Relaxed structures: I-42d AgGaS2(101) on Pbam PbZrO3(001)

2 cells of AgGaS2(101) on 1 of PbZrO3(001), with [010] along [100]; the film is strained by +2.5% and +0.0% in the plane and −1.6% along its normal. The learned potential PET-MAD placed the film on the substrate, for up to three pairs of terminations. DFT then relaxed up to 6 Å on each side of the interface, with the rest of the substrate held and the rest of the film rigid, and the same atoms of each slab alone.

The interface (20 Ag, 20 Ga, 72 O, 24 Pb, 40 S and 24 Zr atoms), relaxed in r2SCAN+rVV10:
200
Lattice="5.8805 0 0 0 11.8044 0 0 0 61.44" pbc="T T F"
Pb 0.816 1.592 6.589
Pb 3.758 4.315 6.588
Pb 1.85 7.668 6.931
O 4.185 7.847 6.893
O 1.24 9.854 6.892
Pb 4.792 10.034 6.925
O 4.606 2.264 7.055
O 1.671 3.641 7.055
O 0.28 0.316 8.482
O 3.228 5.578 8.487
O 0.258 6.092 8.724
O 3.192 11.617 8.72
Zr 4.489 7.271 8.858
Zr 1.544 10.436 8.857
Zr 4.364 1.495 8.992
Zr 1.427 4.406 8.992
O 2.529 8.52 8.998
O 5.467 9.186 8.997
O 2.973 2.888 9.499
O 0.034 3.013 9.496
O 4.12 7.146 10.922
O 1.182 10.557 10.921
O 4.71 1.018 11.001
Pb 1.242 1.542 10.979
Pb 4.179 4.365 10.98
O 1.774 4.884 11.002
Pb 1.685 7.46 10.99
Pb 4.629 10.252 10.992
O 0.182 2.816 12.763
O 3.122 3.086 12.763
O 2.759 8.718 12.763
O 5.699 8.989 12.763
Zr 4.36 1.469 13.029
Zr 1.42 4.433 13.029
Zr 4.46 7.371 13.029
Zr 1.52 10.335 13.029
O 2.94 0 13.209
O 0 5.902 13.209
O 0 0 13.416
O 2.94 5.902 13.416
Pb 1.189 1.45 15.074
O 4.562 1.858 15.074
O 1.622 4.045 15.074
Pb 4.129 4.452 15.074
Pb 1.752 7.352 15.074
O 4.259 7.76 15.074
O 1.319 9.947 15.074
Pb 4.692 10.354 15.074
O 0 0 16.732
O 2.94 5.902 16.732
O 2.94 0 16.939
O 0 5.902 16.939
Zr 4.36 1.469 17.119
Zr 1.42 4.433 17.119
Zr 4.46 7.371 17.119
Zr 1.52 10.335 17.119
O 0.182 2.816 17.384
O 3.122 3.086 17.384
O 2.759 8.718 17.384
O 5.699 8.989 17.384
O 4.705 1.11 19.17
Pb 1.231 1.52 19.17
Pb 4.172 4.382 19.17
O 1.764 4.792 19.17
O 4.116 7.013 19.17
Pb 1.709 7.422 19.17
Pb 4.649 10.284 19.17
O 1.176 10.694 19.17
O 0.182 2.816 20.956
O 3.122 3.086 20.956
O 2.759 8.718 20.956
O 5.699 8.989 20.956
Zr 4.36 1.469 21.221
Zr 1.42 4.433 21.221
Zr 4.46 7.371 21.221
Zr 1.52 10.335 21.221
O 2.94 0 21.402
O 0 5.902 21.402
O 0 0 21.609
O 2.94 5.902 21.609
Pb 1.189 1.45 23.267
O 4.562 1.858 23.267
O 1.622 4.045 23.267
Pb 4.129 4.452 23.267
Pb 1.752 7.352 23.267
O 4.259 7.76 23.267
O 1.319 9.947 23.267
Pb 4.692 10.354 23.267
O 0 0 24.925
O 2.94 5.902 24.925
O 5.86 5.9 25.114
O 2.937 11.802 25.14
Zr 4.371 1.467 25.314
Zr 1.415 4.444 25.301
Zr 4.428 7.373 25.319
Zr 1.506 10.34 25.308
O 0.161 2.842 25.564
O 3.099 3.057 25.57
O 2.763 8.741 25.58
O 5.71 8.964 25.6
Pb 4.228 4.377 27.345
O 1.794 4.824 27.344
O 4.737 1.083 27.37
Pb 1.321 1.548 27.356
O 4.12 6.977 27.398
Pb 1.525 7.485 27.369
Pb 4.569 10.255 27.42
O 1.166 10.721 27.391
O 2.767 8.766 28.851
O 0.102 2.873 28.986
O 3.069 3.047 29.017
O 5.767 8.881 29.038
O 2.897 0.079 29.251
Zr 4.328 1.527 29.319
Zr 1.344 4.444 29.297
O 5.822 5.894 29.334
Zr 4.416 7.38 29.34
Zr 1.572 10.363 29.326
O 5.85 11.66 30.036
O 2.907 5.961 30.104
S 3.678 9.694 31.442
S 1.275 3.798 31.812
Ga 5.191 11.387 31.764
Ga 2.371 5.822 31.9
S 4.095 1.621 32.107
S 0.972 7.575 32.259
Ga 5.253 3.44 32.995
Ga 2.209 9.271 33.1
S 0.822 11.07 33.434
S 3.937 5.253 33.468
Ag 2.389 1.247 34.025
Ag 5.379 7.228 34.28
S 0.53 2.864 34.882
S 3.487 8.819 34.909
Ag 2.319 4.618 35.384
Ag 5.201 10.642 35.483
S 3.679 0.766 36.227
S 0.837 6.581 36.3
Ga 5.18 2.425 36.73
Ga 2.24 8.327 36.73
S 3.959 4.258 37.337
S 1.018 10.161 37.337
Ga 2.242 0.19 37.944
Ga 5.182 6.092 37.944
S 0.78 1.896 38.392
S 3.72 7.798 38.392
Ag 2.226 3.844 39.165
Ag 5.166 9.747 39.165
S 0.547 5.654 39.804
S 3.487 11.556 39.804
Ag 5.171 1.557 40.44
Ag 2.231 7.459 40.44
S 3.718 3.507 41.213
S 0.778 9.409 41.213
Ga 5.18 5.213 41.663
Ga 2.24 11.115 41.663
S 1.018 1.144 42.27
S 3.959 7.046 42.27
Ga 2.242 2.977 42.878
Ga 5.182 8.88 42.878
S 0.78 4.684 43.326
S 3.72 10.586 43.326
Ag 5.166 0.73 44.099
Ag 2.226 6.632 44.099
S 3.487 2.539 44.737
S 0.547 8.441 44.737
Ag 5.171 4.345 45.373
Ag 2.231 10.247 45.373
S 0.778 0.392 46.147
S 3.718 6.294 46.147
Ga 2.24 2.098 46.597
Ga 5.18 8 46.597
S 1.018 3.932 47.204
S 3.959 9.834 47.204
Ga 2.242 5.765 47.811
Ga 5.182 11.667 47.811
S 3.72 1.569 48.259
S 0.78 7.471 48.259
Ag 5.166 3.518 49.033
Ag 2.226 9.42 49.033
S 3.487 5.327 49.671
S 0.547 11.229 49.671
Ag 2.269 1.191 50.339
Ag 5.209 7.093 50.339
S 0.776 3.132 51.072
S 3.716 9.034 51.072
Ga 2.246 4.824 51.513
Ga 5.186 10.726 51.513
S 3.997 0.769 52.166
S 1.056 6.671 52.166
Ga 5.283 2.563 52.852
Ga 2.342 8.466 52.852
S 3.841 4.377 53.128
S 0.901 10.279 53.128
Ag 1.961 0.738 53.588
Ag 4.902 6.64 53.588
Ag 2.093 3.454 54.41
Ag 5.033 9.356 54.41
S 0.254 2.074 54.856
S 3.194 7.976 54.856

The strained slab of I-42d AgGaS2(101) alone (20 Ag, 20 Ga and 40 S atoms), relaxed in r2SCAN+rVV10:
80
Lattice="5.8805 0 0 0 11.8044 0 0 0 38.4" pbc="T T F"
S 0.866 3.828 7.477
S 3.807 9.731 7.478
S 3.918 1.568 8.279
S 0.976 7.47 8.278
Ga 1.907 5.462 8.486
Ga 4.848 11.364 8.486
Ga 5.2 3.29 9.014
Ga 2.259 9.192 9.014
S 3.844 5.133 9.546
S 0.904 11.035 9.547
Ag 2.342 1.264 10.254
Ag 5.282 7.166 10.255
S 0.519 2.893 10.942
S 3.459 8.796 10.942
Ag 2.25 4.68 11.505
Ag 5.19 10.583 11.506
S 3.722 0.723 12.341
S 0.782 6.625 12.341
Ga 5.176 2.429 12.797
Ga 2.235 8.331 12.797
S 3.954 4.263 13.404
S 1.014 10.165 13.404
Ga 2.237 0.194 14.011
Ga 5.178 6.096 14.011
S 0.775 1.9 14.459
S 3.715 7.802 14.459
Ag 2.221 3.849 15.232
Ag 5.161 9.751 15.232
S 0.542 5.658 15.871
S 3.482 11.56 15.871
Ag 5.166 1.561 16.507
Ag 2.226 7.463 16.507
S 3.713 3.511 17.28
S 0.773 9.413 17.28
Ga 5.176 5.217 17.73
Ga 2.235 11.119 17.73
S 1.014 1.148 18.337
S 3.954 7.05 18.337
Ga 2.237 2.982 18.945
Ga 5.178 8.884 18.945
S 0.775 4.688 19.393
S 3.715 10.59 19.393
Ag 5.161 0.734 20.166
Ag 2.221 6.636 20.166
S 3.482 2.543 20.804
S 0.542 8.445 20.804
Ag 5.166 4.349 21.44
Ag 2.226 10.251 21.44
S 0.773 0.396 22.214
S 3.713 6.298 22.214
Ga 2.235 2.102 22.664
Ga 5.176 8.005 22.664
S 1.014 3.936 23.271
S 3.954 9.838 23.271
Ga 2.237 5.769 23.878
Ga 5.178 11.671 23.878
S 3.715 1.573 24.326
S 0.775 7.475 24.326
Ag 5.161 3.522 25.1
Ag 2.221 9.424 25.1
S 3.482 5.331 25.738
S 0.542 11.233 25.738
Ag 2.264 1.195 26.406
Ag 5.204 7.097 26.406
S 0.771 3.136 27.139
S 3.711 9.038 27.139
Ga 2.241 4.828 27.58
Ga 5.181 10.73 27.58
S 3.992 0.773 28.233
S 1.052 6.675 28.233
Ga 5.278 2.567 28.919
Ga 2.338 8.47 28.919
S 3.837 4.381 29.195
S 0.896 10.283 29.195
Ag 1.956 0.742 29.655
Ag 4.897 6.644 29.655
Ag 2.088 3.458 30.477
Ag 5.029 9.36 30.477
S 0.249 2.078 30.923
S 3.189 7.98 30.923

The interface (20 Ag, 20 Ga, 72 O, 24 Pb, 40 S and 24 Zr atoms), relaxed in r2SCAN+rVV10:
200
Lattice="5.8805 0 0 0 11.8044 0 0 0 61.44" pbc="T T F"
Pb 1.123 1.361 6.697
Pb 4.069 4.543 6.705
Pb 1.805 7.257 6.713
Pb 4.75 10.448 6.712
O 4.814 0.945 6.836
O 1.878 4.953 6.837
O 3.997 6.843 6.839
O 1.06 10.867 6.838
O 0.334 2.697 8.518
O 3.272 3.201 8.516
O 2.614 8.608 8.518
O 5.556 9.095 8.512
Zr 4.384 1.483 8.803
Zr 1.443 4.419 8.803
Zr 4.435 7.383 8.802
Zr 1.496 10.324 8.803
O 5.875 5.896 8.871
O 2.944 11.802 8.873
O 2.935 5.903 9.341
O 5.878 11.8 9.342
Pb 1.174 1.439 10.877
O 4.551 1.85 10.866
O 1.608 4.05 10.866
Pb 4.113 4.468 10.878
Pb 1.763 7.347 10.88
O 4.275 7.749 10.865
O 1.337 9.956 10.866
Pb 4.701 10.369 10.88
O 0 0 12.529
O 2.94 5.902 12.529
O 2.94 0 12.736
O 0 5.902 12.736
Zr 4.36 1.469 12.917
Zr 1.42 4.433 12.917
Zr 4.46 7.371 12.917
Zr 1.52 10.335 12.917
O 0.182 2.816 13.182
O 3.122 3.086 13.182
O 2.759 8.718 13.182
O 5.699 8.989 13.182
O 4.705 1.11 14.968
Pb 1.231 1.52 14.968
Pb 4.172 4.382 14.968
O 1.764 4.792 14.968
O 4.116 7.013 14.968
Pb 1.709 7.422 14.968
Pb 4.649 10.284 14.968
O 1.176 10.694 14.968
O 0.182 2.816 16.754
O 3.122 3.086 16.754
O 2.759 8.718 16.754
O 5.699 8.989 16.754
Zr 4.36 1.469 17.019
Zr 1.42 4.433 17.019
Zr 4.46 7.371 17.019
Zr 1.52 10.335 17.019
O 2.94 0 17.2
O 0 5.902 17.2
O 0 0 17.407
O 2.94 5.902 17.407
Pb 1.189 1.45 19.065
O 4.562 1.858 19.065
O 1.622 4.045 19.065
Pb 4.129 4.452 19.065
Pb 1.752 7.352 19.065
O 4.259 7.76 19.065
O 1.319 9.947 19.065
Pb 4.692 10.354 19.065
O 0 0 20.722
O 2.94 5.902 20.722
O 2.94 0 20.929
O 0 5.902 20.929
Zr 4.36 1.469 21.11
Zr 1.42 4.433 21.11
Zr 4.46 7.371 21.11
Zr 1.52 10.335 21.11
O 0.182 2.816 21.375
O 3.122 3.086 21.375
O 2.759 8.718 21.375
O 5.699 8.989 21.375
O 4.705 1.11 23.161
Pb 1.231 1.52 23.161
Pb 4.172 4.382 23.161
O 1.764 4.792 23.161
O 4.116 7.013 23.161
Pb 1.709 7.422 23.161
Pb 4.649 10.284 23.161
O 1.176 10.694 23.161
O 0.149 2.861 24.845
O 2.802 8.766 24.84
O 3.07 3.057 24.966
O 5.74 8.957 24.999
Zr 4.392 1.496 25.196
Zr 1.421 4.441 25.209
Zr 4.414 7.397 25.2
Zr 1.509 10.34 25.21
O 5.784 5.868 25.403
O 3.022 11.777 25.387
O 0.078 0.035 25.588
O 2.85 5.953 25.605
Pb 1.275 1.424 27.213
O 4.717 1.913 27.235
O 1.246 4.06 27.288
Pb 4.344 4.554 27.301
Pb 1.646 7.31 27.281
O 4.126 7.809 27.281
O 1.747 9.961 27.265
Pb 4.409 10.418 27.295
O 5.711 5.842 28.74
O 0.116 0.1 28.879
O 2.841 5.951 28.913
O 3.036 11.763 28.886
O 5.803 8.993 29.146
Zr 4.28 1.526 29.188
O 2.914 3.001 29.237
Zr 1.456 4.457 29.225
Zr 4.523 7.439 29.214
Zr 1.424 10.4 29.205
O 2.9 8.737 29.921
O 5.866 3.026 29.996
S 0.752 6.775 31.328
S 4.237 0.866 31.701
Ga 2.262 8.467 31.66
Ga 5.333 2.887 31.796
S 1.168 10.503 32.006
S 3.937 4.645 32.152
Ga 2.337 0.509 32.89
Ga 5.171 6.341 32.99
S 3.784 8.143 33.318
S 1.023 2.325 33.361
Ag 5.354 10.12 33.928
Ag 2.463 4.303 34.174
S 0.571 5.892 34.799
S 3.497 11.739 34.776
Ag 5.289 1.685 35.276
Ag 2.294 7.707 35.371
S 0.77 9.633 36.121
S 3.804 3.648 36.192
Ga 5.208 5.394 36.622
Ga 2.268 11.296 36.622
S 1.046 1.325 37.229
S 3.986 7.227 37.229
Ga 2.269 3.158 37.836
Ga 5.21 9.061 37.836
S 0.807 4.865 38.284
S 3.748 10.767 38.284
Ag 5.194 0.911 39.057
Ag 2.253 6.813 39.057
S 3.514 2.72 39.696
S 0.574 8.622 39.696
Ag 5.199 4.526 40.332
Ag 2.258 10.428 40.332
S 0.805 0.573 41.105
S 3.746 6.475 41.105
Ga 2.268 2.279 41.555
Ga 5.208 8.181 41.555
S 1.046 4.113 42.162
S 3.986 10.015 42.162
Ga 5.21 0.044 42.77
Ga 2.269 5.946 42.77
S 3.748 1.75 43.218
S 0.807 7.652 43.218
Ag 5.194 3.699 43.991
Ag 2.253 9.601 43.991
S 3.514 5.508 44.629
S 0.574 11.41 44.629
Ag 2.258 1.411 45.265
Ag 5.199 7.314 45.265
S 0.805 3.361 46.039
S 3.746 9.263 46.039
Ga 2.268 5.067 46.489
Ga 5.208 10.969 46.489
S 3.986 0.999 47.096
S 1.046 6.901 47.096
Ga 5.21 2.832 47.703
Ga 2.269 8.734 47.703
S 3.748 4.538 48.151
S 0.807 10.44 48.151
Ag 2.253 0.585 48.925
Ag 5.194 6.487 48.925
S 0.574 2.394 49.563
S 3.514 8.296 49.563
Ag 2.296 4.16 50.231
Ag 5.237 10.062 50.231
S 3.743 0.199 50.964
S 0.803 6.101 50.964
Ga 5.213 1.89 51.404
Ga 2.273 7.792 51.404
S 4.024 3.738 52.058
S 1.084 9.64 52.058
Ga 5.31 5.532 52.743
Ga 2.37 11.434 52.743
S 0.929 1.444 53.02
S 3.869 7.346 53.02
Ag 1.989 3.707 53.48
Ag 4.929 9.609 53.48
Ag 5.061 0.52 54.302
Ag 2.121 6.423 54.302
S 0.281 5.043 54.748
S 3.222 10.945 54.748

The interface (20 Ag, 20 Ga, 72 O, 24 Pb, 40 S and 24 Zr atoms), relaxed in r2SCAN+rVV10:
200
Lattice="5.8805 0 0 0 11.8044 0 0 0 61.44" pbc="T T F"
Pb 0.816 1.592 6.552
Pb 3.758 4.315 6.552
Pb 1.85 7.668 6.894
O 4.185 7.847 6.856
O 1.24 9.854 6.855
Pb 4.792 10.034 6.889
O 4.606 2.264 7.019
O 1.671 3.641 7.018
O 0.28 0.316 8.445
O 3.228 5.578 8.451
O 0.258 6.092 8.687
O 3.192 11.617 8.683
Zr 4.489 7.271 8.822
Zr 1.544 10.436 8.82
Zr 4.364 1.495 8.956
Zr 1.427 4.406 8.955
O 2.529 8.52 8.961
O 5.467 9.186 8.96
O 2.973 2.888 9.462
O 0.034 3.013 9.46
Pb 1.242 1.542 10.943
Pb 4.179 4.365 10.943
O 4.12 7.146 10.885
O 1.182 10.557 10.884
O 4.71 1.018 10.965
O 1.774 4.884 10.966
Pb 1.685 7.46 10.953
Pb 4.629 10.252 10.956
O 0.182 2.816 12.727
O 3.122 3.086 12.727
O 2.759 8.718 12.727
O 5.699 8.989 12.727
Zr 4.36 1.469 12.992
Zr 1.42 4.433 12.992
Zr 4.46 7.371 12.992
Zr 1.52 10.335 12.992
O 2.94 0 13.173
O 0 5.902 13.173
O 0 0 13.38
O 2.94 5.902 13.38
Pb 1.189 1.45 15.037
O 4.562 1.858 15.037
O 1.622 4.045 15.037
Pb 4.129 4.452 15.037
Pb 1.752 7.352 15.037
O 4.259 7.76 15.037
O 1.319 9.947 15.037
Pb 4.692 10.354 15.037
O 0 0 16.695
O 2.94 5.902 16.695
O 2.94 0 16.902
O 0 5.902 16.902
Zr 4.36 1.469 17.083
Zr 1.42 4.433 17.083
Zr 4.46 7.371 17.083
Zr 1.52 10.335 17.083
O 0.182 2.816 17.348
O 3.122 3.086 17.348
O 2.759 8.718 17.348
O 5.699 8.989 17.348
O 4.705 1.11 19.134
Pb 1.231 1.52 19.134
Pb 4.172 4.382 19.134
O 1.764 4.792 19.134
O 4.116 7.013 19.134
Pb 1.709 7.422 19.134
Pb 4.649 10.284 19.134
O 1.176 10.694 19.134
O 0.182 2.816 20.92
O 3.122 3.086 20.92
O 2.759 8.718 20.92
O 5.699 8.989 20.92
Zr 4.36 1.469 21.185
Zr 1.42 4.433 21.185
Zr 4.46 7.371 21.185
Zr 1.52 10.335 21.185
O 2.94 0 21.365
O 0 5.902 21.365
O 0 0 21.573
O 2.94 5.902 21.573
Pb 1.189 1.45 23.23
O 4.562 1.858 23.23
O 1.622 4.045 23.23
Pb 4.129 4.452 23.23
Pb 1.752 7.352 23.23
O 4.259 7.76 23.23
O 1.319 9.947 23.23
Pb 4.692 10.354 23.23
O 0 0 24.888
O 2.94 5.902 24.888
O 5.874 5.892 24.991
O 2.935 11.796 25.022
Zr 1.423 4.441 25.249
Zr 4.344 1.443 25.271
Zr 4.464 7.355 25.256
Zr 1.51 10.345 25.284
O 0.104 2.879 25.609
O 3.059 3.043 25.567
O 2.821 8.752 25.584
O 5.762 8.929 25.59
O 4.545 1.144 27.347
Pb 4.346 4.202 27.321
O 1.619 4.897 27.297
O 4.3 6.942 27.328
Pb 1.574 7.602 27.346
Pb 1.272 1.552 27.421
O 1.346 10.615 27.363
Pb 4.506 10.191 27.451
O 0.077 2.955 28.914
O 2.937 2.956 28.924
O 2.933 8.831 28.901
O 5.785 8.89 29.032
Zr 1.489 4.499 29.187
Zr 4.424 7.291 29.24
Zr 4.329 1.433 29.331
Zr 1.478 10.347 29.364
O 0.06 0.061 29.614
O 0.026 5.905 29.623
O 2.973 11.778 29.629
O 2.947 5.902 29.737
Ag 0.764 1.157 31.42
S 4.772 2.91 31.656
S 1.882 8.94 31.711
Ag 5.488 5.228 31.844
Ag 2.348 6.368 31.869
Ag 3.344 10.734 32.517
S 4.954 7.227 33.14
S 2.214 1.098 33.336
Ga 3.655 2.87 33.576
Ga 0.688 8.816 33.586
S 2.357 4.799 33.908
S 5.299 10.675 34.077
Ga 3.539 6.575 34.812
Ga 0.561 0.694 34.853
S 5.046 2.431 35.342
S 2.063 8.247 35.334
Ag 0.77 4.394 35.877
Ag 3.615 10.199 35.928
S 1.803 0.098 36.656
S 4.743 6 36.656
Ag 3.488 1.903 37.292
Ag 0.547 7.805 37.292
S 2.034 3.853 38.065
S 4.975 9.755 38.065
Ga 3.497 5.559 38.516
Ga 0.556 11.461 38.516
S 5.215 1.49 39.123
S 2.275 7.392 39.123
Ga 0.558 3.324 39.73
Ga 3.499 9.226 39.73
S 4.977 5.03 40.178
S 2.036 10.932 40.178
Ag 3.482 1.076 40.951
Ag 0.542 6.978 40.951
S 1.803 2.885 41.59
S 4.743 8.788 41.59
Ag 3.488 4.691 42.225
Ag 0.547 10.593 42.225
S 4.975 0.738 42.999
S 2.034 6.641 42.999
Ga 0.556 2.444 43.449
Ga 3.497 8.347 43.449
S 5.215 4.278 44.056
S 2.275 10.18 44.056
Ga 3.499 0.209 44.663
Ga 0.558 6.111 44.663
S 2.036 1.915 45.111
S 4.977 7.817 45.111
Ag 3.482 3.864 45.885
Ag 0.542 9.766 45.885
S 1.803 5.673 46.523
S 4.743 11.575 46.523
Ag 0.547 1.576 47.159
Ag 3.488 7.479 47.159
S 4.975 3.526 47.932
S 2.034 9.428 47.932
Ga 0.556 5.232 48.383
Ga 3.497 11.134 48.383
S 2.275 1.164 48.99
S 5.215 7.066 48.99
Ga 3.499 2.997 49.597
Ga 0.558 8.899 49.597
S 2.036 4.703 50.045
S 4.977 10.605 50.045
Ag 0.556 0.747 50.872
Ag 3.497 6.649 50.872
S 4.721 2.544 51.453
S 1.781 8.446 51.453
Ag 0.662 4.184 52.143
Ag 3.602 10.086 52.143
S 2.152 0.302 52.838
S 5.092 6.204 52.838
Ga 3.513 2.139 53.375
Ga 0.572 8.041 53.375
Ga 3.163 5.871 53.911
Ga 0.222 11.774 53.911
S 2.233 3.862 54.114
S 5.174 9.764 54.114
S 5.056 1.601 54.916
S 2.116 7.503 54.916

The strained slab of I-42d AgGaS2(101) alone (20 Ag, 20 Ga and 40 S atoms), relaxed in r2SCAN+rVV10:
80
Lattice="5.8805 0 0 0 11.8044 0 0 0 38.4" pbc="T T F"
S 4.441 3.336 7.482
S 1.501 9.238 7.482
Ag 0.432 1.977 7.883
Ag 3.373 7.88 7.883
Ag 0.28 4.679 8.736
Ag 3.221 10.582 8.736
S 2.141 1.03 9.204
S 5.082 6.932 9.205
Ga 3.593 2.835 9.482
Ga 0.653 8.738 9.482
S 2.307 4.633 10.166
S 5.248 10.535 10.166
Ga 0.554 0.578 10.819
Ga 3.494 6.48 10.819
S 4.964 2.267 11.257
S 2.024 8.169 11.257
Ag 0.574 4.215 11.988
Ag 3.515 10.117 11.988
S 1.793 0.087 12.665
S 4.733 5.99 12.665
Ag 3.478 1.893 13.301
Ag 0.537 7.795 13.301
S 2.025 3.843 14.074
S 4.965 9.745 14.074
Ga 3.487 5.549 14.525
Ga 0.546 11.451 14.525
S 5.205 1.48 15.132
S 2.265 7.382 15.132
Ga 0.548 3.313 15.739
Ga 3.489 9.216 15.739
S 4.967 5.02 16.187
S 2.026 10.922 16.187
Ag 3.472 1.066 16.96
Ag 0.532 6.968 16.96
S 1.793 2.875 17.599
S 4.733 8.777 17.599
Ag 3.478 4.681 18.235
Ag 0.537 10.583 18.235
S 4.965 0.728 19.008
S 2.025 6.63 19.008
Ga 0.546 2.434 19.458
Ga 3.487 8.336 19.458
S 5.205 4.268 20.065
S 2.265 10.17 20.065
Ga 3.489 0.199 20.673
Ga 0.548 6.101 20.673
S 2.026 1.905 21.121
S 4.967 7.807 21.121
Ag 3.472 3.854 21.894
Ag 0.532 9.756 21.894
S 1.793 5.663 22.532
S 4.733 11.565 22.532
Ag 0.537 1.566 23.168
Ag 3.478 7.468 23.168
S 4.965 3.516 23.942
S 2.025 9.418 23.942
Ga 0.546 5.222 24.392
Ga 3.487 11.124 24.392
S 2.265 1.153 24.999
S 5.205 7.056 24.999
Ga 3.489 2.987 25.606
Ga 0.548 8.889 25.606
S 2.026 4.693 26.054
S 4.967 10.595 26.054
Ag 0.546 0.736 26.881
Ag 3.486 6.639 26.881
S 4.711 2.534 27.463
S 1.771 8.436 27.463
Ag 0.652 4.174 28.152
Ag 3.592 10.076 28.152
S 2.142 0.292 28.847
S 5.082 6.194 28.847
Ga 3.503 2.129 29.384
Ga 0.562 8.031 29.384
Ga 3.153 5.861 29.92
Ga 0.212 11.763 29.92
S 2.224 3.852 30.124
S 5.164 9.754 30.124
S 5.046 1.591 30.925
S 2.106 7.493 30.925
